Relaxed structures: F-43m GaSb(110) on Pnma Sr3SiO(100)

3 cells of GaSb(110) on 1 of Sr3SiO(100), with [1-1-2] along [001]; the film is strained by −4.8% and −5.0% in the plane and +3.5% along its normal. The learned potential PET-MAD placed the film on the substrate, for up to three pairs of terminations. DFT then relaxed up to 6 Å on each side of the interface, with the rest of the substrate held and the rest of the film rigid, and the same atoms of each slab alone.

The interface (33 Ga, 14 O, 33 Sb, 14 Si and 42 Sr atoms), relaxed in r2SCAN+rVV10:
136
Lattice="7.1204 0 0 0 10.0566 0 0 0 61.44" pbc="T T F"
Sr 1.285 0.062 6.593
Sr 1.285 4.967 6.592
Sr 3.932 2.515 7.663
O 3.379 0.053 7.884
O 3.379 4.97 7.882
Sr 3.501 7.544 7.909
Si 0.223 7.542 8.025
Si 0.118 2.514 8.139
Sr 5.576 5.193 9.33
Sr 5.574 9.891 9.331
Sr 2.043 0.248 9.945
Sr 2.043 4.779 9.944
Si 3.635 7.543 11.297
O 7.112 0.012 11.441
Sr 6.735 2.515 11.428
O 7.113 5.014 11.44
Sr 0.329 7.543 11.412
Si 3.574 2.515 11.601
Sr 5.162 5.318 13.017
Sr 5.162 9.767 13.017
Sr 1.602 0.29 13.371
Sr 1.602 4.738 13.371
Sr 3.958 2.514 14.926
Si 7.096 7.543 14.854
O 3.56 0 14.971
O 3.56 5.028 14.971
Sr 3.163 7.543 15.015
Si 0.025 2.514 15.088
Sr 5.519 5.318 16.571
Sr 5.519 9.767 16.571
Sr 1.958 0.29 16.924
Sr 1.958 4.738 16.924
Si 3.585 7.543 18.407
O 0 0 18.524
Sr 6.723 2.514 18.48
O 0 5.028 18.524
Si 3.535 2.514 18.641
Sr 0.398 7.543 18.569
Sr 5.162 5.318 20.124
Sr 5.162 9.767 20.124
Sr 1.602 0.29 20.478
Sr 1.602 4.738 20.478
Sr 3.958 2.514 22.034
Si 7.096 7.543 21.961
O 3.56 0 22.078
O 3.56 5.028 22.078
Sr 3.163 7.543 22.122
Si 0.025 2.514 22.195
Sr 5.519 5.318 23.678
Sr 5.519 9.767 23.678
Sr 1.958 0.29 24.032
Sr 1.958 4.738 24.032
Sr 0.337 7.572 25.515
Si 3.52 7.568 25.466
O 0.003 0.001 25.645
Si 3.578 2.535 25.636
Sr 6.863 2.515 25.604
O 0.026 5.055 25.597
Sr 5.058 5.264 27.06
Sr 5.027 9.894 27.159
Sr 1.501 5.072 27.719
Sr 1.397 0.013 27.889
Si 6.739 7.475 28.684
Sr 3.471 2.602 28.831
Si 6.735 2.566 28.91
O 3.655 5.126 28.981
O 3.574 0.065 29.058
Sr 3.446 7.585 29.399
Sr 5.512 4.928 30.695
Ga 0.471 7.634 30.838
Ga 0.652 2.269 31.01
Sr 4.917 0.427 31.09
Sb 1.164 9.906 31.961
Sb 2.776 3.466 32.06
Ga 2.2 6.161 32.224
Sb 4.621 7.535 32.683
Sb 6.26 3.271 34.016
Ga 3.779 2.54 34.309
Ga 5.911 5.869 34.411
Ga 1.383 9.267 34.504
Sb 3.929 9.82 34.474
Sb 1.245 6.683 34.59
Ga 0.07 2.66 36.497
Sb 2.61 3.21 36.612
Sb 0.252 0.073 36.69
Ga 2.503 5.802 36.682
Sb 4.936 6.603 36.715
Ga 5.006 9.166 36.739
Ga 3.725 2.496 38.895
Sb 6.168 3.284 38.895
Ga 6.098 5.849 38.895
Sb 1.421 6.636 38.895
Ga 1.351 9.201 38.895
Sb 3.795 9.988 38.895
Ga 0.165 2.496 41.132
Sb 2.608 3.284 41.131
Ga 2.538 5.849 41.132
Sb 4.981 6.636 41.131
Ga 4.912 9.201 41.132
Sb 0.235 9.988 41.131
Ga 3.725 2.496 43.368
Sb 6.168 3.284 43.368
Ga 6.098 5.849 43.368
Sb 1.421 6.636 43.368
Ga 1.351 9.201 43.368
Sb 3.795 9.988 43.368
Ga 0.165 2.496 45.605
Sb 2.608 3.284 45.605
Ga 2.538 5.849 45.605
Sb 4.981 6.636 45.605
Ga 4.912 9.201 45.605
Sb 0.235 9.988 45.605
Ga 3.725 2.496 47.842
Sb 6.168 3.284 47.841
Ga 6.098 5.849 47.842
Sb 1.421 6.636 47.841
Ga 1.351 9.201 47.842
Sb 3.795 9.988 47.841
Ga 0.185 2.486 50.041
Ga 2.558 5.838 50.041
Ga 4.932 9.19 50.041
Sb 2.636 3.267 50.114
Sb 5.009 6.619 50.114
Sb 0.262 9.971 50.114
Sb 6.175 3.282 52.255
Sb 1.428 6.634 52.255
Sb 3.802 9.986 52.255
Ga 3.706 2.511 52.441
Ga 6.08 5.864 52.441
Ga 1.333 9.216 52.441
Ga 0.575 2.199 54.045
Ga 2.948 5.551 54.045
Ga 5.322 8.904 54.045
Sb 2.826 3.123 54.883
Sb 5.2 6.475 54.883
Sb 0.453 9.827 54.883

The strained slab of F-43m GaSb(110) alone (33 Ga and 33 Sb atoms), relaxed in r2SCAN+rVV10:
66
Lattice="7.1204 0 0 0 10.0566 0 0 0 38.4" pbc="T T F"
Sb 2.782 3.342 7.684
Sb 5.156 6.694 7.684
Sb 0.409 10.046 7.684
Ga 0.518 2.428 8.506
Ga 2.891 5.78 8.506
Ga 5.265 9.133 8.506
Ga 3.65 2.726 10.13
Ga 6.024 6.078 10.13
Ga 1.277 9.43 10.13
Sb 3.745 0.144 10.316
Sb 6.119 3.497 10.316
Sb 1.372 6.849 10.316
Sb 0.218 0.124 12.448
Sb 2.591 3.476 12.448
Sb 4.965 6.829 12.448
Ga 0.139 2.695 12.529
Ga 2.512 6.047 12.529
Ga 4.886 9.399 12.529
Sb 3.748 0.144 14.726
Ga 3.678 2.708 14.726
Sb 6.122 3.496 14.726
Ga 6.052 6.061 14.726
Sb 1.375 6.848 14.726
Ga 1.305 9.413 14.726
Sb 0.188 0.144 16.962
Ga 0.118 2.708 16.963
Sb 2.561 3.496 16.962
Ga 2.492 6.061 16.963
Sb 4.935 6.848 16.962
Ga 4.865 9.413 16.963
Sb 3.748 0.144 19.199
Ga 3.678 2.708 19.2
Sb 6.122 3.496 19.199
Ga 6.052 6.061 19.2
Sb 1.375 6.848 19.199
Ga 1.305 9.413 19.2
Sb 0.188 0.144 21.436
Ga 0.118 2.708 21.436
Sb 2.561 3.496 21.436
Ga 2.492 6.061 21.436
Sb 4.935 6.848 21.436
Ga 4.865 9.413 21.436
Sb 3.748 0.144 23.673
Ga 3.678 2.708 23.673
Sb 6.122 3.496 23.673
Ga 6.052 6.061 23.673
Sb 1.375 6.848 23.673
Ga 1.305 9.413 23.673
Sb 0.216 0.127 25.945
Ga 0.139 2.698 25.872
Sb 2.589 3.479 25.945
Ga 2.512 6.05 25.872
Sb 4.963 6.831 25.945
Ga 4.885 9.402 25.872
Sb 3.755 0.142 28.087
Sb 6.129 3.494 28.087
Sb 1.382 6.846 28.087
Ga 3.66 2.723 28.273
Ga 6.033 6.076 28.273
Ga 1.286 9.428 28.273
Ga 0.528 2.411 29.877
Ga 2.902 5.764 29.877
Ga 5.275 9.116 29.877
Sb 2.78 3.335 30.715
Sb 5.154 6.687 30.715
Sb 0.407 10.039 30.715
